Relaxed structures: Ho on AlGaSb2(110)

The contact is strained to fit the semiconductor's face, in one or more orientations, and the learned potential PET-MAD chose the terminations. DFT then relaxed each cell, with the semiconductor's middle held.

A periodic cell with two interfaces (Al24Ga28Ho38Sb55), relaxed in r2SCAN:
145
Lattice="8.7165 6.1521 0 -8.7165 6.1521 0 0.5205 3.225 38.1205" pbc="T T T"
Ga -4.358 6.152 1.09
Ga 0 6.152 1.09
Ga 4.358 6.152 1.09
Sb -6.537 7.684 1.09
Sb -2.179 7.684 1.09
Sb 2.179 7.684 1.09
Sb 6.537 7.684 1.09
Ga 0 12.304 1.09
Al -2.179 3.076 3.269
Al 2.179 3.076 3.269
Sb -4.358 4.62 3.269
Sb 0 4.62 3.269
Sb 4.358 4.62 3.269
Al -2.179 9.228 3.269
Al 2.179 9.228 3.269
Sb 0 10.772 3.269
Ga -4.358 6.152 5.448
Ga 0 6.152 5.448
Ga 4.358 6.152 5.448
Sb -6.537 7.684 5.448
Sb -2.179 7.684 5.448
Sb 2.179 7.684 5.448
Sb 6.537 7.684 5.448
Ga 0 12.304 5.448
Sb -4.368 4.606 7.618
Sb 4.361 4.572 7.568
Al -2.165 9.234 7.621
Al 2.196 9.16 7.646
Sb 0.044 10.744 7.575
Al -2.131 3.081 7.669
Al 2.131 3.093 7.651
Sb -0.017 4.679 7.654
Ga 4.518 6.211 9.618
Ga 0.042 12.372 9.629
Ga -4.42 6.237 9.706
Sb 2.197 7.543 9.774
Sb -2.196 7.707 9.816
Sb 6.645 7.784 9.95
Sb -6.593 7.905 10.018
Ga -0.325 5.812 10.124
Al 2.537 9.296 11.742
Sb 0.285 10.729 11.733
Sb -3.926 4.762 11.858
Sb 4.756 4.856 11.908
Ho 1.701 5.03 11.929
Al -1.931 9.312 11.956
Ho -4.743 7.983 12.567
Ho 0.193 1.388 12.749
Ho 5.32 7.954 12.756
Al -1.098 4.231 12.868
Sb 2.33 7.526 13.8
Sb 1.791 3.411 14.414
Sb -2.319 8.33 14.557
Sb -6.306 6.245 14.673
Ho 0.557 9.98 14.656
Ho -3.452 5.339 14.792
Ho 4.178 5.138 14.994
Sb 6.994 6.372 15.1
Al -1.847 3.006 15.21
Ho 0.023 6.002 15.328
Ho 4.095 8.314 16.231
Ho 0.542 1.728 16.572
Ho -4.872 8.4 16.686
Ga -2.415 6.85 17.137
Ga 2.18 5.707 17.332
Ga 1.195 8.724 17.288
Ho -1.637 9.757 17.34
Ho 2.796 11.283 17.515
Ho -2.679 4.223 18.038
Ga 4.527 4.977 18.024
Ho 6.77 7.024 18.538
Sb -0.006 3.322 19.123
Ho -0.083 6.738 19.058
Ho 3.38 7.44 19.334
Ho -3.535 7.339 19.765
Ho -6.933 7.108 19.935
Ho 0.411 10.143 19.92
Ho 2.489 4.44 20.334
Ho -2.802 10.968 20.742
Ho 3.672 10.287 20.764
Sb 5.669 8.033 21.371
Ho -1.125 4.752 21.597
Ho -1.63 8.292 22.212
Ho 1.617 7.675 22.409
Ho 8.503 7.705 22.616
Ga -0.212 10.95 22.604
Ho -4.989 8.639 22.734
Sb -3.77 5.898 22.752
Ho 4.502 6.121 23.615
Ho 1.376 4.456 24.017
Ho 2.318 10.913 24.118
Ho 5.902 9.319 24.387
Sb -0.671 6.521 24.472
Al -0.121 9.312 24.673
Sb -2.937 9.743 24.715
Sb -6.718 7.62 25.016
Ho -0.968 12.296 25.509
Ho -3.591 6.85 25.722
Ho 2.239 7.595 25.822
Ga -0.385 2.92 26.085
Ga 0.269 5.366 26.768
Ga 0.795 10.345 26.827
Sb 3.978 10.252 26.765
Sb 4.816 6.297 26.971
Ho -6.137 9.758 27.275
Al -2.07 4.862 27.635
Ho -2.084 9.83 27.72
Al 6.257 8.378 27.985
Al 2.364 12.177 28.059
Sb 0.357 8.066 28.287
Sb -4.066 7.751 28.538
Sb 0.298 13.963 28.466
Ho 3.195 7.774 29.355
Sb 2.729 4.854 30.387
Sb -1.569 4.979 30.376
Ga 5.269 9.35 30.393
Sb -1.622 11.078 30.408
Sb 2.805 10.897 30.456
Ga 0.503 3.339 30.555
Ga -3.798 9.476 30.612
Ga 0.523 9.497 30.594
Al -1.659 6.301 32.673
Al 2.7 6.301 32.673
Sb -3.838 7.845 32.673
Sb 0.521 7.845 32.673
Sb 4.879 7.845 32.673
Al -1.659 12.453 32.673
Al 2.7 12.453 32.673
Sb 0.521 13.997 32.673
Ga 0.521 3.225 34.852
Sb -1.659 4.757 34.852
Sb 2.7 4.757 34.852
Ga -3.838 9.377 34.852
Ga 0.521 9.377 34.852
Ga 4.879 9.377 34.852
Sb -1.659 10.909 34.852
Sb 2.7 10.909 34.852
Al -1.659 6.301 37.031
Al 2.7 6.301 37.031
Sb -3.838 7.845 37.031
Sb 0.521 7.845 37.031
Sb 4.879 7.845 37.031
Al -1.659 12.453 37.031
Al 2.7 12.453 37.031
Sb 0.521 13.997 37.031

A periodic cell with two interfaces (Al23Ga28Ho61Sb52), relaxed in r2SCAN:
164
Lattice="0 6.1521 0 -17.4329 0 0 4.5781 -0.1418 43.8425" pbc="T T T"
Ga -13.075 0 1.09
Ga -8.716 0 1.09
Ga -4.358 0 1.09
Ga 0 0 1.09
Sb -15.254 1.532 1.09
Sb -10.896 1.532 1.09
Sb -6.537 1.532 1.09
Sb -2.179 1.532 1.09
Al -15.254 3.076 3.269
Al -10.896 3.076 3.269
Al -6.537 3.076 3.269
Al -2.179 3.076 3.269
Sb -13.075 4.62 3.269
Sb -8.717 4.62 3.269
Sb -4.358 4.62 3.269
Sb 0 4.62 3.269
Ga -13.075 0 5.448
Ga -8.717 0 5.448
Ga -4.358 0 5.448
Ga 0 0 5.448
Sb -15.254 1.532 5.448
Sb -10.896 1.532 5.448
Sb -6.537 1.532 5.448
Sb -2.179 1.532 5.448
Sb -4.452 4.516 7.507
Sb 0.061 4.535 7.509
Al -15.176 3.049 7.649
Al -6.647 3.024 7.654
Al -2.189 3.092 7.662
Sb -13.046 4.637 7.678
Sb -8.756 4.626 7.685
Al -10.901 3.014 7.767
Ga -4.654 6.097 9.569
Ga 0.25 6.093 9.59
Sb -2.219 1.243 9.653
Ga -13.128 0.013 9.893
Sb -15.205 1.748 9.982
Sb -6.629 1.722 9.99
Ga -8.659 6.078 9.952
Sb -10.881 1.498 10.105
Al -2.267 4.027 10.273
Sb -0.181 4.652 11.871
Sb -4.238 4.779 11.92
Ho -4.182 1.696 12.02
Ho -0.2 1.606 12.075
Sb -13.713 4.856 12.161
Sb -8.034 4.821 12.405
Ga -11.021 1.821 12.8
Ho -8.148 1.738 12.854
Ho -13.965 1.902 12.94
Ho -10.958 4.834 13.277
Ga -15.787 5.936 13.509
Al -5.855 3.595 13.688
Al 1.001 3.559 14.184
Ho -2.195 4.734 14.274
Sb -2.254 1.645 14.351
Ho -11.044 1.697 15.495
Ho -8.165 4.702 15.518
Ho -13.963 4.808 15.546
Ho -4.995 1.431 15.588
Ho 0.398 1.146 15.759
Sb -8.021 1.589 16.061
Sb -14.017 1.765 16.2
Ga -11.056 4.61 16.188
Sb -4.89 4.554 16.166
Ga 0.055 4.354 16.434
Ho -2.099 2.97 18.003
Ho -6.998 6.067 18.545
Ho -10.498 0.016 18.569
Ho -3.662 0.051 18.646
Ho 1.515 2.993 18.586
Ho -9.057 3.138 18.558
Ho -12.362 3.158 18.614
Ho -5.553 2.919 18.713
Ho -14.107 -0.009 18.758
Ho -0.218 6.002 18.866
Ho -3.557 4.147 21.253
Ho -8.835 1.106 21.361
Ho -7.187 4.181 21.382
Ho -12.323 1.022 21.535
Ho -5.353 1.016 21.536
Ho -1.907 1.144 21.487
Ho -14.149 4.121 21.545
Ho -10.633 4.166 21.456
Ho 1.609 1.03 21.572
Ho -0.152 4.107 21.63
Ho -5.364 3.336 24.064
Ho -7.204 0.055 24.151
Ho -12.271 3.056 24.229
Ho -8.804 2.97 24.305
Ho -10.463 6.064 24.31
Ho -14.093 -0.039 24.406
Ho -3.635 0.09 24.386
Ho -0.129 0.058 24.404
Ho 1.561 2.98 24.407
Ho -1.95 3.149 24.367
Ga -8.877 1.148 26.718
Ho -5.835 1.498 26.728
Ho -12.073 0.817 26.904
Ho -13.973 3.69 26.948
Ho -0.19 4.256 27.136
Ho -1.916 1.182 27.248
Ho -3.673 4.151 27.206
Ho -7.158 4.612 27.189
Ho -10.542 3.744 27.363
Ho 1.774 0.871 27.91
Ga -5.425 3.087 29.311
Ho -4.516 0.152 29.413
Sb -12.925 5.167 29.361
Ho -8.397 1.552 29.664
Sb -0.279 2.632 29.746
Sb -8.782 4.625 29.717
Ho -12.887 2.06 29.847
Ho -0.967 5.865 30.245
Ga 1.889 1.294 31.049
Ho -3.066 3.107 31.067
Ho 2.107 4.417 31.329
Al -5.93 1.659 31.568
Ho -6.558 4.716 31.717
Ho -10.964 4.939 31.717
Sb -10.772 1.815 31.981
Ga -3.502 0.32 32.178
Sb -0.87 4.48 32.97
Ho -13.69 1.699 33.347
Ho 0.102 1.308 33.512
Ho -8.138 1.606 33.659
Sb -13.308 4.742 33.828
Sb -4.479 4.553 33.946
Al -2.86 2.361 33.959
Sb -8.629 4.663 34.014
Al -10.93 3.282 34.34
Al 1.416 4.024 34.4
Sb -6.225 1.555 36.085
Sb 2.29 1.623 36.065
Ga 0.527 5.708 36.081
Ga -13.036 -0.105 36.233
Sb -1.84 1.266 36.195
Sb -10.719 1.395 36.206
Ga -4.144 5.991 36.189
Ga -8.371 -0.08 36.314
Al -10.676 2.934 38.395
Al -6.318 2.934 38.395
Al -1.959 2.934 38.395
Al 2.399 2.934 38.395
Sb -12.855 4.478 38.395
Sb -8.497 4.478 38.395
Sb -4.138 4.478 38.395
Sb 0.22 4.478 38.395
Sb -10.676 1.39 40.574
Sb -6.318 1.39 40.574
Sb -1.959 1.39 40.574
Sb 2.399 1.39 40.574
Ga -12.855 6.01 40.574
Ga -8.497 6.01 40.574
Ga -4.138 6.01 40.574
Ga 0.22 6.01 40.574
Al -10.676 2.934 42.753
Al -6.318 2.934 42.753
Al -1.959 2.934 42.753
Al 2.399 2.934 42.753
Sb -12.855 4.478 42.753
Sb -8.497 4.478 42.753
Sb -4.138 4.478 42.753
Sb 0.22 4.478 42.753

A periodic cell with two interfaces (Al18Ga22Ho35Sb41), relaxed in r2SCAN:
116
Lattice="4.3582 6.1521 0 -8.7165 6.1521 0 -3.1995 -2.2538 41.2606" pbc="T T T"
Sb -2.179 1.532 1.09
Ga -8.716 6.152 1.09
Ga -4.358 6.152 1.09
Ga 0 6.152 1.09
Sb -6.537 7.684 1.09
Sb -2.179 7.684 1.09
Al -2.179 3.076 3.269
Sb -4.358 4.62 3.269
Sb 0 4.62 3.269
Al -6.537 9.228 3.269
Al -2.179 9.228 3.269
Sb -4.358 10.772 3.269
Sb -2.179 1.532 5.448
Ga -8.716 6.152 5.448
Ga -4.358 6.152 5.448
Ga 0 6.152 5.448
Sb -6.537 7.684 5.448
Sb -2.179 7.684 5.448
Sb -4.364 10.725 7.538
Sb -4.368 4.553 7.553
Sb 0.017 4.646 7.637
Al -6.557 9.216 7.616
Al -2.196 9.193 7.631
Al -2.148 3.064 7.687
Ga -8.62 6.213 9.552
Ga -4.502 6.1 9.664
Sb -2.236 7.529 9.745
Ga 0.121 6.171 9.82
Sb -6.501 7.825 9.846
Sb -2.059 1.641 9.976
Sb -4.511 4.371 11.675
Al -2.401 9.115 11.842
Sb -4.356 10.977 11.84
Ho 0.332 1.775 12.238
Sb -0.104 4.957 12.175
Ho -3.584 1.703 12.812
Ho -2.829 5.629 13.712
Sb -5.649 7.854 13.875
Ho 2.318 4.6 13.99
Ho -6.551 5.047 14.05
Sb -1.725 8.227 14.512
Sb -1.42 2.993 14.591
Al -8.841 5.493 15.924
Ga -2.453 0.727 16.121
Ho -7.666 8.109 16.188
Ho -3.958 3.164 16.547
Ho -4.112 8.739 16.487
Ho -0.726 5.368 16.565
Ga 2.228 4.519 17.1
Sb -6.439 4.96 17.148
Al -3.673 5.925 17.623
Ga -1.351 2.404 17.9
Ga -5.848 7.321 18.681
Ho -8.725 6.077 18.957
Ho -3.519 0.784 19.091
Ho 1.141 3.354 19.41
Ho -1.909 4.478 19.732
Ho -5.305 4.308 19.907
Ho -3.304 7.581 20.13
Ho -1.39 1.516 21.791
Ho -6.521 7.206 21.812
Ho -9.298 4.197 21.902
Ho -4.869 1.099 22.147
Ho -3.015 4.561 22.671
Ho 0.364 3.954 22.796
Ho -6.136 4.141 23.172
Ho -3.607 7.567 23.577
Sb -2.53 0.005 24.28
Ho -8.156 5.959 24.639
Ho -4.176 2.486 25.157
Ho -6.264 9.141 25.25
Ho -1.022 5.446 25.651
Ho -4.919 5.69 25.994
Ho -0.825 2.172 26.089
Ho -7.442 3.277 26.49
Ga -9.587 5.256 27.164
Sb -2.91 3.75 27.54
Ga 0.996 3.984 27.677
Sb -5.57 1.337 27.881
Sb -5.131 7.785 28.035
Ho -2.813 0.742 28.802
Ho -7.849 6.948 28.792
Ga -3.165 6.143 29.296
Ho -5.27 3.968 29.556
Ho -0.942 4.074 29.843
Ho -9.918 3.968 29.908
Al -5.29 0.727 31.087
Al -5.402 6.762 31.09
Al -1.089 0.738 31.341
Sb -7.516 2.49 31.349
Sb -3.193 2.537 31.477
Sb -7.606 8.502 31.561
Sb -1.033 5.543 33.542
Ga -7.499 3.882 33.629
Sb -9.721 5.424 33.614
Sb -5.378 5.52 33.571
Ga -3.203 4.001 33.724
Ga 1.117 3.973 33.71
Al -5.379 0.822 35.813
Al -1.02 0.822 35.813
Sb -7.558 2.366 35.813
Sb -3.199 2.366 35.813
Al -5.379 6.974 35.813
Sb -7.558 8.519 35.813
Ga -7.558 3.898 37.992
Ga -3.199 3.898 37.992
Ga 1.159 3.898 37.992
Sb -9.737 5.43 37.992
Sb -5.379 5.43 37.992
Sb -1.02 5.43 37.992
Al -5.379 0.822 40.171
Al -1.02 0.822 40.171
Sb -7.558 2.366 40.171
Sb -3.199 2.366 40.171
Al -5.379 6.974 40.171
Sb -7.558 8.519 40.171
